Relaxed point defects in Te2O4BrCu (Pca21)

Each is one defect in a periodic cell, named by the atoms that it adds and removes. Nearby atoms may have rearranged, and its site needn't be the most stable one. Unless it was free, the lattice is the bulk crystal's, which may come from another functional.

Sb in place of one Te atom (Br16Cu16O64SbTe31, charge -1), loosely relaxed in r2SCAN+rVV10:
128
Lattice="0 0 -11.1406 10.5792 0 -5.5703 0 -18.7292 0" pbc="T T T"
O 8.664 -15.31 -14.984
Te 8.036 -17.101 -14.734
O 6.32 -13.713 -14.407
O 8.96 -5.012 -14.409
Cu 6.614 -9.368 -14.118
Cu 9.259 -9.358 -14.118
O 9.499 -17.669 -13.628
O 6.806 -1.004 -13.638
Te 7.821 -14.234 -13.333
Te 5.185 -4.5 -13.317
Te 10.449 -4.499 -13.311
O 7.237 -16.021 -13.058
O 4.585 -2.713 -13.072
O 9.894 -2.703 -13.06
Br 5.271 -10.971 -12.721
Br 10.554 -10.97 -12.717
Br 7.92 -7.767 -12.72
O 4.563 -15.316 -12.201
O 9.858 -15.31 -12.203
O 7.187 -3.383 -12.216
Te 10.486 -17.1 -11.951
Te 2.53 -1.66 -11.971
Te 5.186 -17.11 -11.945
Te 7.806 -1.595 -11.949
O 1.628 -13.718 -11.617
O 6.906 -13.719 -11.616
O 4.285 -5.036 -11.621
O 9.519 -4.994 -11.615
Cu 1.321 -9.369 -11.332
Cu 3.966 -9.358 -11.333
Cu 6.611 -9.373 -11.334
Cu 9.255 -9.355 -11.331
O 1.086 -1.049 -10.852
O 3.717 -17.669 -10.849
O 9.026 -17.669 -10.845
O 6.387 -0.983 -10.846
Te 0.121 -14.238 -10.552
Te 5.4 -14.244 -10.55
Te 2.762 -4.547 -10.534
Te 8.011 -4.438 -10.531
O 0.707 -16.025 -10.275
O 5.991 -16.029 -10.27
O 3.325 -2.738 -10.324
O 8.637 -2.657 -10.296
Br 2.663 -10.967 -9.933
Br 7.957 -10.968 -9.932
Br 0.018 -7.768 -9.934
Br 5.308 -7.781 -9.941
O 6.07 -3.415 -9.476
O 3.37 -15.32 -9.412
O 8.658 -15.314 -9.42
O 0.736 -3.44 -9.423
Te 2.741 -17.11 -9.162
Te 8.029 -17.104 -9.167
Te 0.116 -1.66 -9.158
Te 5.352 -1.707 -9.121
O 3.59 -5.082 -8.891
O 1.031 -13.714 -8.836
O 6.315 -13.715 -8.837
O 8.953 -4.968 -8.843
Cu 1.323 -9.369 -8.544
Cu 3.969 -9.36 -8.547
Cu 6.614 -9.367 -8.545
Cu 9.259 -9.361 -8.543
O 4.202 -17.676 -8.056
O 9.488 -17.672 -8.056
O 1.591 -1.067 -8.071
O 6.817 -1.035 -8.039
Te 2.533 -14.237 -7.764
Te 7.821 -14.234 -7.769
Sb 5.208 -4.632 -7.78
Te 10.467 -4.431 -7.778
O 1.942 -16.022 -7.485
O 7.234 -16.02 -7.492
O 4.576 -2.741 -7.545
O 9.858 -2.649 -7.512
Br 2.623 -7.774 -7.151
Br 7.927 -7.77 -7.15
Br 5.271 -10.969 -7.146
Br 10.566 -10.971 -7.149
O 4.566 -15.314 -6.633
O 9.858 -15.31 -6.635
O 1.917 -3.45 -6.635
O 7.222 -3.392 -6.627
Te 5.196 -17.104 -6.384
Te 10.483 -17.101 -6.383
Te 2.595 -1.689 -6.4
Te 7.836 -1.611 -6.39
O 9.564 -4.978 -6.057
O 1.623 -13.714 -6.046
O 6.914 -13.715 -6.049
O 4.222 -5.098 -6.006
Cu 1.321 -9.372 -5.765
Cu 3.965 -9.352 -5.764
Cu 6.613 -9.371 -5.766
Cu 9.255 -9.357 -5.768
O 3.741 -17.673 -5.276
O 9.023 -17.664 -5.275
O 1.133 -1.042 -5.295
O 6.378 -1.02 -5.272
Te 0.12 -14.238 -4.979
Te 5.41 -14.24 -4.982
Te 2.769 -4.534 -4.961
Te 8.056 -4.462 -4.99
O 0.707 -16.024 -4.703
O 6.001 -16.024 -4.706
O 3.366 -2.737 -4.714
O 8.648 -2.678 -4.694
Br 2.667 -10.966 -4.361
Br 7.958 -10.967 -4.361
Br 0.015 -7.765 -4.364
Br 5.313 -7.773 -4.362
O 0.711 -3.374 -3.864
O 6.032 -3.406 -3.853
O 3.378 -15.316 -3.845
Te 2.749 -17.106 -3.598
Te 0.105 -1.588 -3.636
Te 5.374 -1.635 -3.61
O 1.034 -13.713 -3.266
O 3.68 -5.037 -3.237
Cu 1.322 -9.367 -2.981
Cu 3.97 -9.358 -2.977
O 4.203 -17.678 -2.487
O 1.539 -0.986 -2.505
Te 2.537 -14.238 -2.195
O 1.945 -16.023 -1.922
Br 2.624 -7.77 -1.582
O 1.872 -3.406 -1.136

Sb in place of one Te atom (Br16Cu16O64SbTe31, charge +1), loosely relaxed in r2SCAN+rVV10:
128
Lattice="0 0 -11.1406 10.5792 0 -5.5703 0 -18.7292 0" pbc="T T T"
O 8.979 -2.496 -15.672
O 8.681 -15.359 -15.035
Te 8.026 -17.136 -14.79
O 6.333 -13.755 -14.459
O 9 -5.054 -14.322
Cu 6.617 -9.369 -14.115
Cu 9.262 -9.359 -14.116
O 9.461 -17.82 -13.717
O 6.753 -0.888 -13.552
Te 7.839 -14.276 -13.378
Te 5.213 -4.355 -13.326
Te 10.492 -4.672 -13.177
O 7.238 -16.063 -13.112
O 9.924 -2.819 -13.141
O 4.521 -2.57 -13.091
Br 5.283 -10.966 -12.703
Br 10.568 -10.951 -12.689
Br 7.925 -7.766 -12.691
O 9.841 -15.383 -12.303
O 4.546 -15.331 -12.264
O 7.143 -3.335 -12.197
Te 10.476 -17.16 -12.047
Te 5.177 -17.109 -12
Te 2.45 -1.703 -11.921
Te 7.808 -1.563 -11.939
O 1.613 -13.745 -11.676
O 6.92 -13.748 -11.67
O 4.419 -4.858 -11.584
O 9.501 -4.973 -11.502
Cu 1.326 -9.372 -11.327
Cu 3.971 -9.359 -11.331
Cu 6.612 -9.374 -11.321
Cu 9.258 -9.36 -11.303
O 3.724 -17.719 -10.902
O 9.034 -17.742 -10.915
O 0.825 -1.214 -10.864
O 6.401 -0.972 -10.787
Te 0.11 -14.247 -10.593
Te 5.41 -14.246 -10.602
Te 2.833 -4.58 -10.517
Te 7.965 -4.429 -10.484
O 0.693 -16.047 -10.34
O 5.985 -16.042 -10.331
O 8.609 -2.647 -10.276
O 3.256 -2.735 -10.212
Br 2.67 -10.96 -9.918
Br 7.946 -10.944 -9.888
Br 0.041 -7.752 -9.91
Br 5.322 -7.773 -9.897
O 3.365 -15.345 -9.489
O 8.689 -15.327 -9.493
O 0.885 -3.86 -9.362
O 6.059 -3.359 -9.363
Te 2.716 -17.118 -9.23
Te 8.041 -17.094 -9.235
Sb 0.192 -2.078 -9.234
Te 5.38 -1.599 -9.139
O 1.018 -13.745 -8.89
O 6.319 -13.73 -8.889
O 3.74 -5.015 -8.776
O 8.833 -4.92 -8.757
Cu 1.327 -9.371 -8.54
Cu 3.97 -9.361 -8.532
Cu 6.618 -9.368 -8.47
Cu 9.253 -9.356 -8.495
O 4.165 -17.731 -8.117
O 9.481 -17.716 -8.111
O 1.38 -1.049 -8.121
O 6.832 -0.953 -8.022
Te 2.537 -14.261 -7.826
Te 7.822 -14.243 -7.814
Te 10.419 -4.472 -7.767
Te 5.186 -4.456 -7.675
O 1.942 -16.055 -7.565
O 7.239 -16.039 -7.569
O 9.885 -2.669 -7.495
O 4.625 -2.654 -7.44
Br 5.259 -10.956 -7.101
Br 10.566 -10.965 -7.121
Br 2.632 -7.777 -7.098
Br 7.921 -7.737 -7.08
O 4.533 -15.321 -6.701
O 9.841 -15.336 -6.694
O 1.87 -3.449 -6.661
Te 5.162 -17.099 -6.448
Te 10.484 -17.105 -6.432
O 7.34 -3.22 -6.421
Te 2.439 -1.638 -6.443
Te 7.876 -1.404 -6.419
O 1.638 -13.766 -6.106
O 6.922 -13.747 -6.097
O 4.282 -4.961 -5.991
O 9.597 -4.888 -5.963
Cu 1.319 -9.374 -5.712
Cu 3.971 -9.358 -5.69
Cu 6.61 -9.371 -5.718
Cu 9.258 -9.361 -5.735
O 3.724 -17.729 -5.336
O 9.015 -17.716 -5.345
O 1.032 -1.052 -5.298
O 6.521 -0.848 -5.21
Te 0.119 -14.287 -5.055
Te 5.415 -14.248 -5.018
Te 2.759 -4.451 -4.93
Te 8.166 -4.33 -4.854
O 0.702 -16.086 -4.803
O 5.974 -16.049 -4.777
O 3.299 -2.629 -4.77
Br 2.655 -10.978 -4.324
Br 7.961 -10.972 -4.338
Br 0.005 -7.749 -4.313
Br 5.314 -7.733 -4.319
O 3.362 -15.35 -3.907
O 0.696 -3.419 -3.857
O 6.089 -3.228 -3.822
Te 2.728 -17.125 -3.655
Te 0.077 -1.627 -3.593
Te 5.378 -1.482 -3.598
O 0.993 -13.771 -3.332
O 3.678 -4.876 -3.234
Cu 1.325 -9.372 -2.96
Cu 3.972 -9.362 -2.963
O 4.178 -17.73 -2.54
O 1.565 -1.097 -2.482
Te 2.505 -14.264 -2.254
O 1.925 -16.059 -1.982
Br 2.641 -7.747 -1.558
O 1.878 -3.495 -1.031

Sb in place of one Te atom (Br16Cu16O64SbTe31, atomic moments summing to 0.8 μB), loosely relaxed in r2SCAN+rVV10:
128
Lattice="0 0 -11.1406 10.5792 0 -5.5703 0 -18.7292 0" pbc="T T T"
O 8.669 -15.338 -15.03
Te 8.029 -17.121 -14.784
O 6.324 -13.732 -14.449
O 9.001 -5.026 -14.396
Cu 6.613 -9.37 -14.074
Cu 9.258 -9.359 -14.079
O 9.488 -17.739 -13.69
O 6.804 -0.995 -13.605
Te 7.826 -14.261 -13.377
Te 5.17 -4.459 -13.307
Te 10.512 -4.533 -13.313
O 7.236 -16.048 -13.106
O 4.562 -2.665 -13.08
O 9.884 -2.74 -13.083
Br 5.271 -10.961 -12.672
Br 10.559 -10.955 -12.667
Br 7.916 -7.767 -12.675
O 4.556 -15.322 -12.253
O 9.85 -15.341 -12.268
O 7.178 -3.399 -12.211
Te 5.181 -17.108 -11.996
Te 10.481 -17.123 -12.006
Te 7.828 -1.622 -11.962
Te 2.489 -1.644 -11.949
O 1.618 -13.729 -11.662
O 6.916 -13.734 -11.663
O 4.287 -4.962 -11.599
O 9.545 -5.009 -11.595
Cu 1.321 -9.372 -11.28
Cu 3.964 -9.356 -11.282
Cu 6.608 -9.372 -11.284
Cu 9.252 -9.352 -11.274
O 3.725 -17.698 -10.893
O 9.023 -17.701 -10.9
O 0.997 -1.047 -10.882
O 6.4 -1.016 -10.832
Te 0.115 -14.251 -10.592
Te 5.408 -14.25 -10.596
Te 2.743 -4.5 -10.527
Te 8.04 -4.484 -10.544
O 0.699 -16.042 -10.325
O 5.991 -16.039 -10.322
O 3.303 -2.698 -10.27
O 8.632 -2.693 -10.289
Br 2.667 -10.966 -9.887
Br 7.951 -10.956 -9.877
Br 0.025 -7.762 -9.887
Br 5.312 -7.763 -9.88
O 3.368 -15.33 -9.47
O 8.669 -15.324 -9.471
O 0.804 -3.573 -9.392
O 6.023 -3.396 -9.411
Te 2.737 -17.115 -9.21
Te 8.033 -17.105 -9.218
Sb 0.109 -1.753 -9.189
Te 5.389 -1.617 -9.17
O 1.023 -13.733 -8.88
O 6.316 -13.723 -8.883
O 3.67 -5 -8.81
O 8.924 -4.995 -8.818
Cu 1.324 -9.371 -8.504
Cu 3.967 -9.36 -8.503
Cu 6.613 -9.367 -8.482
Cu 9.255 -9.356 -8.488
O 4.198 -17.696 -8.106
O 9.486 -17.695 -8.107
O 1.552 -1.013 -8.052
O 6.836 -1.009 -8.051
Te 2.535 -14.253 -7.814
Te 7.819 -14.245 -7.81
Te 10.453 -4.488 -7.771
Te 5.171 -4.479 -7.741
O 1.945 -16.041 -7.54
O 7.231 -16.033 -7.546
O 4.6 -2.682 -7.483
O 9.88 -2.695 -7.512
Br 5.264 -10.959 -7.092
Br 10.56 -10.96 -7.096
Br 2.625 -7.772 -7.094
Br 7.913 -7.757 -7.088
O 4.558 -15.316 -6.683
O 9.844 -15.322 -6.681
O 1.91 -3.411 -6.638
O 7.248 -3.355 -6.575
Te 5.185 -17.101 -6.429
Te 10.476 -17.105 -6.426
Te 2.519 -1.611 -6.419
Te 7.859 -1.563 -6.398
O 1.63 -13.739 -6.094
O 6.918 -13.729 -6.09
O 4.278 -4.99 -6.029
O 9.577 -4.978 -6.034
Cu 1.318 -9.372 -5.696
Cu 3.964 -9.356 -5.693
Cu 6.608 -9.371 -5.701
Cu 9.251 -9.356 -5.707
O 3.726 -17.687 -5.325
O 9.013 -17.695 -5.329
O 1.072 -1.033 -5.294
O 6.436 -0.984 -5.258
Te 0.122 -14.263 -5.033
Te 5.414 -14.248 -5.019
Te 2.765 -4.467 -4.96
Te 8.103 -4.43 -4.938
O 0.707 -16.052 -4.763
O 5.991 -16.039 -4.755
O 3.346 -2.682 -4.705
O 8.752 -2.626 -4.673
Br 2.661 -10.966 -4.305
Br 7.955 -10.967 -4.315
Br 0.017 -7.759 -4.304
Br 5.308 -7.756 -4.307
O 3.371 -15.326 -3.893
O 0.722 -3.416 -3.869
O 6.058 -3.366 -3.837
Te 2.738 -17.11 -3.641
Te 0.09 -1.632 -3.617
Te 5.38 -1.603 -3.607
O 1.015 -13.734 -3.316
O 3.671 -4.988 -3.25
Cu 1.323 -9.366 -2.923
Cu 3.968 -9.358 -2.928
O 4.192 -17.698 -2.532
O 1.554 -1.056 -2.511
Te 2.521 -14.248 -2.24
O 1.936 -16.036 -1.969
Br 2.63 -7.76 -1.528
O 1.874 -3.435 -1.051
